Relaxed structures from a DFT study of an O vacancy near the interface of amorphous HfO2 on amorphous In3GaZn2O8

They can include metastable forms and reference structures, such as a clean host or a free molecule. Learned potentials proposed many of the starting structures, and made any amorphous part.

A periodic cell (Ga10Hf40In30O159Zn20, charge +2), relaxed in r2SCAN:
259
Lattice="11 0 0 0 11 0 0 0 26.6804" pbc="T T T"
In 1.708 9.284 0.194
O 4.453 5.472 0.345
O 3.43 8.187 0.647
O 5.003 10.924 0.624
Ga 0.801 4.048 0.691
O 10.505 5.377 0.891
In 9.443 1.853 0.99
Zn 4.907 1.859 1.14
O 0.418 7.771 1.072
O 7.426 9.588 1.437
O 7.003 5.341 1.456
Zn 6.929 7.481 1.53
O 8.881 7.331 1.554
In 9.603 9.396 1.749
O 0.678 10.207 1.817
O 0.48 2.624 1.873
O 1.953 5.001 1.886
In 3.666 6.421 2.031
In 4.732 9.438 2.029
Zn 7.125 0.358 2.191
In 1.7 0.977 2.256
In 8.878 5.267 2.343
Ga 0.733 6.409 2.335
O 6.367 2.282 2.385
Zn 5.919 4.141 2.44
O 9.163 0.381 2.48
O 3.465 2.121 2.468
O 9.051 3.19 2.768
O 5.327 7.572 2.754
O 3.035 10.373 2.976
O 2.127 7.279 3.218
Zn 3.011 3.798 3.33
O 4.582 4.997 3.465
O 5.738 10.692 3.513
O 10.526 5.885 3.633
In 1.479 9.142 3.704
Zn 4.199 0.805 3.864
Zn 7.644 2.401 3.945
O 10.254 9.076 3.85
In 10.93 3.449 3.986
O 0.638 1.28 4.222
O 7.896 5.632 4.242
In 9.882 0.11 4.519
In 5.732 6.581 4.677
In 9.218 7.365 4.666
O 1.809 3.951 4.784
O 7.254 8.116 4.776
O 7.946 0.691 4.938
In 6.609 9.941 5.322
O 3.442 1.352 5.483
O 9.754 3.648 5.648
O 7.003 3.099 5.655
O 3.806 6.912 5.661
O 1.806 9.247 5.747
Ga 8.056 4.645 5.86
In 1.497 1.173 6.233
In 2.581 5.268 6.225
O 4.701 9.723 6.293
O 6.3 5.521 6.362
O 10.64 0.048 6.49
O 9.86 7.95 6.537
Ga 3.33 8.465 6.527
Ga 4.216 0.416 6.901
Zn 5.465 3.595 6.87
In 7.588 1.436 6.972
Zn 0.294 9.168 6.981
O 7.433 10.354 7.198
O 5.526 1.574 7.401
O 8.799 5.318 7.445
O 3.795 4.239 7.502
O 0.981 5.55 7.46
In 10.557 3.987 7.671
O 2.689 0.293 7.886
O 0.831 2.265 7.921
Ga 9.13 7.057 7.937
O 9.059 2.33 8.071
Zn 6.358 6.061 8.182
O 2.837 8.095 8.266
In 10.287 0.582 8.556
O 7.524 7.562 8.743
O 6.318 4.08 8.784
O 0.474 9.771 8.845
Zn 1.459 6.731 8.969
In 7.005 9.674 9.091
O 10.408 7.034 9.273
Zn 5.39 1.306 9.419
Zn 2.113 1.945 9.36
In 2.614 9.8 9.52
In 4.301 4.463 9.559
O 4.941 10.374 9.59
O 7.263 1.21 9.677
In 8.003 3.37 9.745
O 9.036 10.037 9.722
O 10.041 4.248 9.792
O 5.273 6.424 9.832
O 3.969 2.444 9.884
O 2.641 5.662 10.23
Ga 10.502 8.806 10.252
O 10.421 1.208 10.512
O 2.31 0.457 10.745
O 1.339 8.042 10.698
Ga 9.805 5.918 10.77
In 7.01 7.075 11.01
In 3.762 7.215 11.085
In 8.504 0.575 11.229
O 1.652 2.963 11.2
O 8.007 5.269 11.15
O 6.631 9.101 11.161
O 9.168 7.671 11.328
In 10.602 3.04 11.577
O 3.53 9.16 11.634
Ga 5.135 10.13 11.566
Zn 0.749 0.396 11.83
O 8.493 2.697 11.756
In 3.564 1.919 11.937
O 4.062 4.084 12.078
In 2.039 4.802 12.1
O 10.811 9.704 12.075
O 5.439 0.884 12.229
O 10.881 5.255 12.168
O 5.391 6.791 12.546
In 1.377 8.385 12.788
Zn 8.079 4.233 12.88
O 8.06 10.707 13.02
In 9.14 8.814 13.092
O 10.842 1.521 13.16
Ga 5.002 5.116 13.233
O 2.581 6.607 13.214
O 2.651 1.012 13.615
O 5.215 9.858 13.702
O 6.421 4.109 13.763
O 10.732 7.538 13.872
O 1.254 3.954 13.965
Zn 5.872 8.05 14.023
O 7.729 7.715 14.055
Hf 6.388 0.404 14.206
O 9.231 4.622 14.385
Hf 0.008 5.624 14.354
Zn 3.403 10.377 14.389
Zn 9.812 0.733 14.675
Hf 1.205 2.059 14.682
O 2.252 8.789 14.723
O 4.361 5.311 14.988
O 5.231 1.941 15.068
Hf 3.181 6.991 15.333
O 8.126 0.373 15.388
O 0.54 10.99 15.409
Zn 8.316 6.744 15.541
O 10.438 2.435 15.677
Hf 5.866 3.903 15.722
O 4.914 8.005 15.725
O 1.521 5.938 15.836
O 2.484 2.381 16.244
O 10.023 5.971 16.244
O 5.879 10.778 16.211
O 7.522 2.784 16.339
O 7.031 5.428 16.348
Hf 9.259 3.89 16.387
O 3.185 10.69 16.393
Hf 1.372 9.756 16.675
Hf 4.372 1.249 16.811
O 7.657 7.948 17.053
Hf 7.844 0.9 17.291
O 4.708 3.43 17.325
O 2.56 7.815 17.347
O 10.855 8.276 17.339
Hf 5.857 8.964 17.279
O 0.142 4.115 17.59
Hf 0.631 6.38 17.628
O 9.575 10.685 17.659
Hf 1.999 3.286 17.931
O 8.668 4.643 18.2
O 5.975 1.304 18.297
O 9.205 2.039 18.342
Hf 7.12 6.023 18.313
Hf 9.107 8.813 18.309
O 5.322 7.311 18.404
O 7.293 10.069 18.493
O 1.376 10.615 18.533
O 3.387 1.889 18.688
O 2.193 5.177 18.716
O 4.669 9.779 18.838
O 0.863 2.086 19.099
Hf 3.541 8.054 19.221
Hf 10.465 0.522 19.323
Hf 5.242 3.033 19.357
Hf 10.059 3.66 19.424
O 6.125 4.757 19.369
O 10.694 5.882 19.515
O 8.371 7.19 19.46
O 1.511 7.725 19.813
O 10.159 9.388 19.933
Hf 2.557 0.582 20.059
Hf 6.221 10.987 20.122
O 6.76 2.25 20.53
Hf 1.536 5.766 20.63
O 3.703 6.577 20.62
O 8.717 4.492 20.727
O 4.53 1.027 20.75
O 9.867 1.968 20.772
O 2.948 9.652 20.847
O 0.71 0.134 21.039
O 4.282 3.772 21.04
O 0.521 3.998 21.02
O 7.983 10.809 20.992
Hf 9.306 6.365 21.118
Hf 0.734 9.045 21.252
O 2.317 1.95 21.637
O 5.774 9.751 21.819
Hf 7.479 3.449 21.938
O 0.118 6.966 21.923
O 7.963 7.612 22.029
Hf 0.375 2.163 22.076
Hf 4.356 5.541 22.224
Hf 4.212 2.216 22.435
O 6.372 5.152 22.372
O 2.277 5.642 22.533
Hf 7.92 9.581 22.525
O 10.062 9.347 22.73
Hf 3.965 9.371 22.763
O 1.983 8.607 22.918
O 8.857 5.399 23.043
O 6.151 2.294 23.194
O 4.669 7.44 23.233
O 8.764 2.656 23.325
O 3.764 0.444 23.435
O 3.908 3.91 23.602
O 0.525 0.65 23.732
Hf 7.263 6.575 23.723
O 0.29 3.219 23.828
Hf 1.341 6.87 23.817
O 8.491 10.892 24.156
O 7.193 8.56 24.268
Hf 9.587 4.231 24.561
Hf 10.372 10.163 24.556
Hf 7.431 1.681 24.684
O 6.099 0.085 24.876
O 5.687 5.785 24.889
O 10.913 5.892 24.887
O 3.897 9.311 24.895
O 2.807 6.253 25.092
O 0.547 8.486 25.215
Hf 0.832 1.815 25.346
Hf 4.177 0.319 25.451
O 7.825 3.526 25.504
O 8.399 6.171 25.464
Hf 4.483 7.418 25.51
Hf 3.763 4.279 25.564
O 4.613 2.405 25.947
Hf 7.236 9.786 26.026
O 2.032 3.435 26.102
O 9.232 9.081 26.13
O 10.566 0.518 26.166
O 10.399 3.115 26.216
O 2.251 0.429 26.272
Zn 6.87 5.028 26.276
Hf 10.047 7.11 26.334
O 7.791 0.93 26.64
O 6.029 8.173 26.574

A periodic cell (Ga10Hf40In30O159Zn20), relaxed in r2SCAN:
259
Lattice="11 0 0 0 11 0 0 0 26.6804" pbc="T T T"
In 1.722 9.273 0.202
O 4.439 5.485 0.316
O 3.451 8.168 0.638
O 4.979 10.892 0.61
Ga 0.796 4.029 0.697
O 10.49 5.348 0.861
In 9.453 1.829 0.996
O 0.457 7.717 1.04
Zn 4.909 1.834 1.138
O 7.438 9.584 1.421
O 6.986 5.327 1.453
O 8.892 7.321 1.517
Zn 6.936 7.483 1.526
O 0.46 2.571 1.812
In 9.632 9.38 1.77
O 0.693 10.186 1.794
O 1.948 4.967 1.908
In 3.684 6.392 2.039
In 4.71 9.434 2.064
Zn 7.157 0.312 2.273
In 1.676 0.957 2.333
In 8.875 5.263 2.33
Ga 0.755 6.401 2.344
O 6.368 2.236 2.385
O 9.178 0.362 2.49
O 3.46 2.112 2.459
Zn 5.939 4.106 2.474
O 5.345 7.558 2.748
O 9.051 3.187 2.765
O 3.036 10.359 3.041
O 2.155 7.256 3.233
Zn 3.008 3.771 3.373
O 4.582 4.977 3.477
O 5.75 10.656 3.545
O 10.543 5.846 3.626
Zn 4.243 0.832 3.844
In 1.526 9.104 3.827
Zn 7.664 2.379 3.941
O 10.294 9.046 3.865
In 10.909 3.493 3.998
O 0.62 1.348 4.239
O 7.898 5.627 4.234
In 9.924 0.086 4.553
In 5.745 6.566 4.682
In 9.235 7.36 4.694
O 7.256 8.09 4.838
O 7.974 0.674 4.948
O 1.819 3.869 4.87
In 6.634 9.927 5.37
O 3.487 1.394 5.462
O 7.013 3.085 5.646
O 9.755 3.696 5.691
O 3.863 6.885 5.762
Ga 8.054 4.648 5.858
O 1.866 9.089 5.885
In 1.524 1.406 6.221
In 2.595 5.252 6.253
O 6.297 5.474 6.364
O 4.731 9.725 6.384
O 10.733 0.108 6.529
O 9.857 8.018 6.563
Ga 3.418 8.419 6.662
Ga 4.226 0.448 6.875
Zn 5.463 3.58 6.854
In 7.617 1.45 6.962
Zn 0.307 9.219 7.009
O 7.483 10.371 7.238
O 5.551 1.572 7.426
O 3.785 4.178 7.527
O 8.763 5.378 7.462
O 0.979 5.602 7.464
In 10.529 4.05 7.7
O 2.695 0.415 7.865
Ga 9.111 7.125 7.945
O 0.835 2.365 7.972
O 9.057 2.345 8.111
Zn 6.464 6.03 8.17
O 3.006 8.104 8.486
In 10.327 0.615 8.574
O 6.35 4.049 8.794
O 7.518 7.609 8.774
O 0.534 9.778 8.902
Zn 1.384 6.708 9.006
In 7.036 9.729 9.133
O 10.374 7.056 9.289
Zn 5.404 1.319 9.425
Zn 2.112 2.076 9.406
In 2.641 9.99 9.464
In 4.352 4.452 9.56
O 4.898 10.4 9.637
O 7.268 1.166 9.735
In 8.017 3.357 9.781
O 10.036 4.279 9.825
O 5.34 6.392 9.781
O 9.087 10.05 9.759
O 3.997 2.456 9.933
O 2.68 5.653 10.19
Ga 10.529 8.808 10.29
O 10.448 1.25 10.532
In 3.742 7.407 10.607
O 2.314 0.538 10.783
Ga 9.793 5.947 10.801
O 1.29 7.908 10.754
In 6.991 7.098 11.048
O 1.663 3.029 11.218
O 7.997 5.293 11.18
O 6.593 9.121 11.165
In 8.555 0.585 11.263
O 9.158 7.694 11.36
In 10.622 3.082 11.621
O 3.475 9.152 11.649
Ga 5.096 10.139 11.605
O 8.51 2.712 11.794
Zn 0.755 0.406 11.851
In 3.577 1.962 11.981
O 4.058 4.101 12.115
In 2.067 4.882 12.079
O 10.854 9.705 12.093
O 10.892 5.288 12.186
O 5.434 0.897 12.267
O 5.291 6.848 12.495
In 1.427 8.378 12.799
Zn 8.119 4.274 12.907
O 8.068 10.697 13.035
In 9.161 8.82 13.126
O 10.837 1.523 13.178
Ga 5.013 5.18 13.208
O 2.299 6.512 13.457
O 2.657 1.02 13.638
O 6.436 4.172 13.749
O 5.201 9.861 13.7
O 10.727 7.598 13.939
O 1.253 3.935 13.959
O 7.702 7.711 14.035
Zn 5.835 8.036 13.995
Hf 6.391 0.403 14.202
O 9.295 4.67 14.387
Hf 0.114 5.682 14.37
Zn 3.406 10.385 14.414
Zn 9.822 0.731 14.699
Hf 1.208 2.076 14.686
O 2.274 8.796 14.762
O 4.385 5.338 14.984
O 5.257 1.962 15.058
O 8.128 0.382 15.394
Hf 3.168 6.971 15.383
O 0.54 10.986 15.416
Zn 8.352 6.751 15.508
O 10.441 2.431 15.698
Hf 5.886 3.925 15.7
O 4.914 8.011 15.724
O 1.565 5.862 15.95
O 2.498 2.401 16.242
O 5.869 10.784 16.197
O 7.548 2.808 16.324
O 7.059 5.444 16.331
O 10.061 6.002 16.256
Hf 9.288 3.923 16.368
O 3.188 10.717 16.411
Hf 1.382 9.759 16.673
Hf 4.382 1.276 16.801
O 7.668 7.957 17.036
Hf 7.854 0.924 17.29
O 4.732 3.446 17.31
O 10.867 8.296 17.344
Hf 5.861 8.967 17.263
O 2.568 7.823 17.367
O 0.138 4.112 17.606
Hf 0.634 6.401 17.673
O 9.585 10.698 17.652
Hf 1.996 3.298 17.929
O 8.677 4.649 18.186
O 5.983 1.317 18.282
Hf 7.139 6.032 18.296
Hf 9.108 8.827 18.296
O 9.2 2.035 18.363
O 5.334 7.321 18.4
O 7.301 10.081 18.475
O 1.385 10.616 18.532
O 3.397 1.908 18.681
O 2.205 5.167 18.742
O 4.686 9.784 18.831
O 0.871 2.081 19.091
Hf 3.554 8.061 19.234
Hf 10.471 0.52 19.325
Hf 5.253 3.047 19.35
O 6.129 4.774 19.347
Hf 10.06 3.656 19.424
O 8.39 7.195 19.445
O 10.697 5.874 19.522
O 1.51 7.712 19.799
O 10.166 9.392 19.921
Hf 2.567 0.584 20.047
Hf 6.228 10.988 20.11
O 6.772 2.263 20.513
Hf 1.543 5.757 20.642
O 3.714 6.584 20.627
O 4.542 1.03 20.733
O 8.711 4.491 20.708
O 9.879 1.962 20.773
O 2.961 9.646 20.824
O 0.725 0.127 21.03
O 4.294 3.772 21.033
O 0.524 3.995 21.015
O 7.995 10.812 20.972
Hf 9.309 6.358 21.12
Hf 0.741 9.042 21.246
O 2.327 1.948 21.625
O 5.787 9.743 21.791
Hf 7.489 3.449 21.941
O 0.124 6.959 21.916
O 7.966 7.604 22.009
Hf 0.384 2.155 22.08
Hf 4.365 5.539 22.234
Hf 4.224 2.206 22.429
O 6.377 5.145 22.36
O 2.284 5.633 22.53
Hf 7.944 9.574 22.506
O 10.082 9.338 22.703
Hf 3.987 9.355 22.756
O 2.003 8.597 22.894
O 8.854 5.388 23.021
O 6.163 2.282 23.169
O 4.704 7.428 23.216
O 8.785 2.648 23.308
O 3.795 0.42 23.403
O 3.916 3.898 23.592
O 0.521 0.654 23.705
Hf 7.262 6.574 23.722
O 0.308 3.226 23.809
Hf 1.345 6.87 23.822
O 8.514 10.885 24.117
O 7.221 8.563 24.237
Hf 9.59 4.224 24.559
Hf 10.387 10.153 24.552
Hf 7.45 1.663 24.67
O 6.116 0.074 24.856
O 5.692 5.769 24.875
O 10.913 5.884 24.864
O 3.923 9.291 24.874
O 2.815 6.245 25.061
O 0.56 8.472 25.191
Hf 0.834 1.808 25.335
Hf 4.185 0.305 25.442
O 8.404 6.153 25.441
O 7.804 3.527 25.459
Hf 4.493 7.403 25.527
Hf 3.763 4.262 25.558
O 4.611 2.391 25.932
Hf 7.257 9.783 26.021
O 10.572 0.494 26.135
O 2.023 3.446 26.083
O 9.24 9.063 26.096
O 2.255 0.425 26.166
O 10.377 3.09 26.177
Zn 6.873 5.016 26.276
Hf 10.055 7.1 26.327
O 6.072 8.143 26.532
O 7.82 0.914 26.594

A periodic cell (Ga10Hf40In30O159Zn20, charge +1, net moment 1 μB), relaxed in r2SCAN:
259
Lattice="11 0 0 0 11 0 0 0 26.6804" pbc="T T T"
In 1.743 9.26 0.209
O 4.538 4.927 0.63
O 3.474 8.11 0.601
O 4.955 10.888 0.606
Ga 0.807 4.034 0.696
O 10.489 5.346 0.875
In 9.449 1.854 1.004
O 0.493 7.709 1.038
Zn 4.862 1.828 1.125
O 7.443 9.595 1.426
O 7.05 5.405 1.465
Zn 6.971 7.501 1.541
O 8.938 7.356 1.556
O 0.466 2.595 1.846
In 9.631 9.406 1.769
O 0.692 10.177 1.798
O 1.951 4.982 1.899
In 3.697 6.359 2.005
In 4.729 9.415 2.04
Zn 7.133 0.362 2.2
Zn 5.769 4.169 2.196
In 1.668 0.953 2.316
O 6.35 2.299 2.317
In 8.894 5.268 2.365
Ga 0.771 6.405 2.353
O 9.173 0.378 2.484
O 3.441 2.099 2.468
O 5.337 7.543 2.729
O 9.047 3.189 2.783
O 3.034 10.34 3.008
O 2.183 7.265 3.217
Zn 3.038 3.774 3.376
O 4.592 4.987 3.511
O 5.747 10.679 3.506
O 10.565 5.869 3.641
Zn 4.217 0.805 3.84
In 1.526 9.1 3.808
Zn 7.57 2.43 3.902
O 10.3 9.081 3.878
In 10.919 3.48 3.996
O 0.624 1.321 4.237
O 7.944 5.658 4.265
In 9.889 0.12 4.544
In 5.746 6.547 4.663
In 9.231 7.386 4.684
O 1.822 3.884 4.845
O 7.246 8.114 4.777
O 7.941 0.703 4.92
In 6.623 9.943 5.336
O 3.468 1.373 5.457
O 7.02 3.104 5.646
O 9.776 3.687 5.689
O 3.86 6.893 5.753
Ga 8.075 4.652 5.864
O 1.856 9.112 5.862
In 1.515 1.351 6.228
In 2.601 5.256 6.239
O 4.725 9.731 6.349
O 6.314 5.496 6.36
O 10.702 0.1 6.516
O 9.853 8.009 6.555
Ga 3.409 8.428 6.644
Ga 4.226 0.445 6.877
In 7.613 1.456 6.947
Zn 5.474 3.598 6.85
Zn 0.298 9.215 6.999
O 7.473 10.374 7.208
O 5.548 1.579 7.407
O 3.793 4.191 7.514
O 8.781 5.367 7.466
O 0.99 5.597 7.457
In 10.545 4.043 7.699
O 2.692 0.387 7.86
Ga 9.118 7.115 7.944
O 0.836 2.345 7.959
O 9.058 2.343 8.095
Zn 6.452 6.042 8.166
O 2.997 8.105 8.461
In 10.314 0.611 8.572
O 6.349 4.054 8.784
O 7.524 7.61 8.761
O 0.524 9.781 8.884
Zn 1.399 6.716 8.997
In 7.034 9.731 9.111
O 10.387 7.057 9.283
Zn 5.405 1.326 9.415
Zn 2.104 2.065 9.406
In 2.634 9.968 9.477
In 4.348 4.454 9.556
O 4.909 10.404 9.613
O 7.27 1.172 9.716
O 9.081 10.054 9.743
In 8.02 3.363 9.77
O 10.042 4.276 9.817
O 5.34 6.394 9.776
O 3.991 2.456 9.918
O 2.68 5.66 10.191
Ga 10.525 8.813 10.283
O 10.444 1.249 10.527
In 3.753 7.395 10.639
O 1.305 7.939 10.741
O 2.308 0.535 10.774
Ga 9.797 5.947 10.794
In 6.997 7.101 11.041
O 6.599 9.123 11.147
O 1.662 3.028 11.209
O 8.001 5.295 11.168
In 8.545 0.589 11.255
O 9.162 7.697 11.349
In 10.621 3.081 11.62
O 3.488 9.165 11.627
Ga 5.107 10.147 11.589
O 8.507 2.716 11.782
Zn 0.752 0.409 11.852
In 3.577 1.962 11.972
O 4.062 4.104 12.099
In 2.067 4.878 12.08
O 10.846 9.708 12.085
O 10.893 5.289 12.18
O 5.438 0.902 12.253
O 5.285 6.853 12.483
In 1.415 8.379 12.798
Zn 8.12 4.277 12.9
O 8.062 10.698 13.025
In 9.153 8.821 13.12
O 10.839 1.529 13.177
Ga 5.012 5.182 13.201
O 2.305 6.52 13.444
O 2.658 1.025 13.632
O 6.438 4.181 13.743
O 5.2 9.867 13.694
O 10.721 7.598 13.933
O 1.255 3.94 13.954
O 7.697 7.707 14.029
Zn 5.83 8.041 13.993
Hf 6.391 0.405 14.201
O 9.293 4.669 14.386
Hf 0.107 5.682 14.369
Zn 3.406 10.389 14.412
Zn 9.823 0.742 14.699
Hf 1.212 2.08 14.688
O 2.27 8.8 14.757
O 4.385 5.342 14.976
O 5.258 1.964 15.056
O 8.13 0.381 15.389
Hf 3.165 6.974 15.377
O 0.541 10.994 15.415
Zn 8.345 6.755 15.51
O 10.447 2.44 15.7
Hf 5.89 3.93 15.696
O 4.91 8.016 15.723
O 1.56 5.869 15.948
O 2.5 2.413 16.245
O 5.872 10.787 16.2
O 7.55 2.808 16.322
O 7.061 5.444 16.339
O 10.056 6.003 16.257
Hf 9.286 3.926 16.372
O 3.186 10.723 16.409
Hf 1.379 9.765 16.673
Hf 4.383 1.282 16.799
O 7.665 7.956 17.048
Hf 7.855 0.924 17.287
O 4.747 3.452 17.312
Hf 5.858 8.968 17.265
O 2.562 7.826 17.37
O 10.864 8.297 17.353
O 0.133 4.118 17.616
Hf 0.629 6.402 17.677
O 9.581 10.697 17.656
Hf 1.993 3.306 17.935
O 8.674 4.65 18.196
O 5.986 1.318 18.285
Hf 7.139 6.035 18.308
Hf 9.106 8.826 18.306
O 9.202 2.036 18.365
O 5.326 7.317 18.4
O 7.299 10.084 18.485
O 1.379 10.627 18.531
O 3.399 1.92 18.682
O 2.195 5.173 18.754
O 4.679 9.779 18.835
O 0.873 2.089 19.106
Hf 3.548 8.056 19.225
Hf 10.472 0.523 19.325
Hf 5.262 3.052 19.346
Hf 10.055 3.66 19.433
O 6.13 4.785 19.374
O 10.695 5.879 19.54
O 8.384 7.199 19.467
O 1.503 7.716 19.815
O 10.161 9.398 19.932
Hf 2.561 0.598 20.043
Hf 6.229 10.988 20.11
O 6.772 2.263 20.521
O 3.698 6.581 20.631
O 4.54 1.025 20.732
O 8.704 4.495 20.721
Hf 1.538 5.763 20.662
O 9.872 1.965 20.78
O 2.947 9.654 20.827
O 0.722 0.131 21.037
O 4.29 3.773 21.028
O 0.518 3.999 21.034
O 7.98 10.804 21.006
Hf 9.315 6.356 21.136
Hf 0.73 9.041 21.258
O 2.329 1.956 21.628
O 5.778 9.726 21.787
O 0.132 6.949 21.95
Hf 7.503 3.432 21.955
Hf 0.385 2.151 22.081
O 7.968 7.587 22.054
Hf 4.367 5.521 22.217
Hf 4.229 2.21 22.427
O 6.374 5.123 22.426
Hf 7.918 9.564 22.53
O 2.3 5.625 22.567
O 10.064 9.334 22.719
Hf 3.967 9.382 22.713
O 1.996 8.584 22.901
O 8.863 5.37 23.038
O 6.172 2.262 23.174
O 4.673 7.428 23.213
O 8.789 2.628 23.328
O 3.785 0.427 23.388
O 3.95 3.895 23.597
O 0.523 0.642 23.715
Hf 7.269 6.546 23.748
O 0.309 3.212 23.822
Hf 1.388 6.857 23.858
O 8.498 10.856 24.154
O 7.149 8.537 24.263
Hf 9.608 4.216 24.566
Hf 10.391 10.142 24.558
Hf 7.444 1.659 24.681
O 3.893 9.326 24.83
O 6.113 0.061 24.864
O 10.947 5.875 24.882
O 5.667 5.798 24.99
O 2.885 6.238 25.183
O 0.576 8.469 25.205
Hf 0.836 1.795 25.343
Hf 4.184 0.331 25.427
Hf 4.526 7.515 25.432
O 7.813 3.524 25.472
O 8.425 6.156 25.45
Hf 3.783 4.249 25.582
O 4.603 2.344 25.884
Hf 7.263 9.782 26.024
O 10.562 0.497 26.147
O 2.029 3.428 26.085
O 9.244 9.051 26.099
O 2.25 0.393 26.191
O 10.391 3.091 26.197
Zn 6.911 5.011 26.307
Hf 10.077 7.098 26.345
O 7.806 0.918 26.622
O 6.041 8.175 26.575
